Relaxed structures: Ta7Co

In Ta7Co, every Ta atom was replaced by Ti, V or Nb. Each began in the structure of Ta7Co, and the atoms and the lattice relaxed within its symmetry.

Ta7Co (Pm-3), relaxed in mBEEF (VASP):
{"group": "Pm-3", "cell": {"a": 5.108}, "sites": [["Co", "1b", 0.5, 0.5, 0.5], ["Ta", "1a", 0, 0, 0], ["Ta", "6f", 0, 0.5, 0.2534]]}

Ti7Co (Pm-3), unstable to distortion according to a learned potential, relaxed in PBEsol (VASP):
{"group": "Pm-3", "cell": {"a": 4.969}, "sites": [["Co", "1b", 0.5, 0.5, 0.5], ["Ti", "1a", 0, 0, 0], ["Ti", "6f", 0, 0.5, 0.2577]]}

Ti7Co (Pm-3), unstable to distortion according to a learned potential, relaxed in mBEEF (VASP):
{"group": "Pm-3", "cell": {"a": 5.014}, "sites": [["Co", "1b", 0.5, 0.5, 0.5], ["Ti", "1a", 0, 0, 0], ["Ti", "6f", 0, 0.5, 0.2574]]}

V7Co (Pm-3), relaxed in PBEsol (VASP):
{"group": "Pm-3", "cell": {"a": 4.655}, "sites": [["Co", "1b", 0.5, 0.5, 0.5], ["V", "1a", 0, 0, 0], ["V", "6f", 0, 0.5, 0.2536]]}

V7Co (Pm-3), relaxed in mBEEF (VASP):
{"group": "Pm-3", "cell": {"a": 4.676}, "sites": [["Co", "1b", 0.5, 0.5, 0.5], ["V", "1a", 0, 0, 0], ["V", "6f", 0, 0.5, 0.2535]]}

Nb7Co (Pm-3), relaxed in PBEsol (VASP):
{"group": "Pm-3", "cell": {"a": 5.125}, "sites": [["Co", "1b", 0.5, 0.5, 0.5], ["Nb", "1a", 0, 0, 0], ["Nb", "6f", 0, 0.5, 0.2547]]}

Nb7Co (Pm-3), relaxed in mBEEF (VASP):
{"group": "Pm-3", "cell": {"a": 5.131}, "sites": [["Co", "1b", 0.5, 0.5, 0.5], ["Nb", "1a", 0, 0, 0], ["Nb", "6f", 0, 0.5, 0.2542]]}

V7Co (Pm-3), held on the lattice of Ta7Co, relaxed in r2SCAN (VASP):
{"group": "Pm-3", "cell": {"a": 5.176}, "sites": [["Co", "1b", 0.5, 0.5, 0.5], ["V", "1a", 0, 0, 0], ["V", "6f", 0, 0.5, 0.2496]]}

V7Co (Pm-3), held on the lattice of Ta7Co, relaxed in PBEsol (VASP):
{"group": "Pm-3", "cell": {"a": 5.141}, "sites": [["Co", "1b", 0.5, 0.5, 0.5], ["V", "1a", 0, 0, 0], ["V", "6f", 0, 0.5, 0.2503]]}

V7Co (Pm-3), held on the lattice of Ta7Co, relaxed in mBEEF (VASP):
{"group": "Pm-3", "cell": {"a": 5.108}, "sites": [["Co", "1b", 0.5, 0.5, 0.5], ["V", "1a", 0, 0, 0], ["V", "6f", 0, 0.5, 0.251]]}
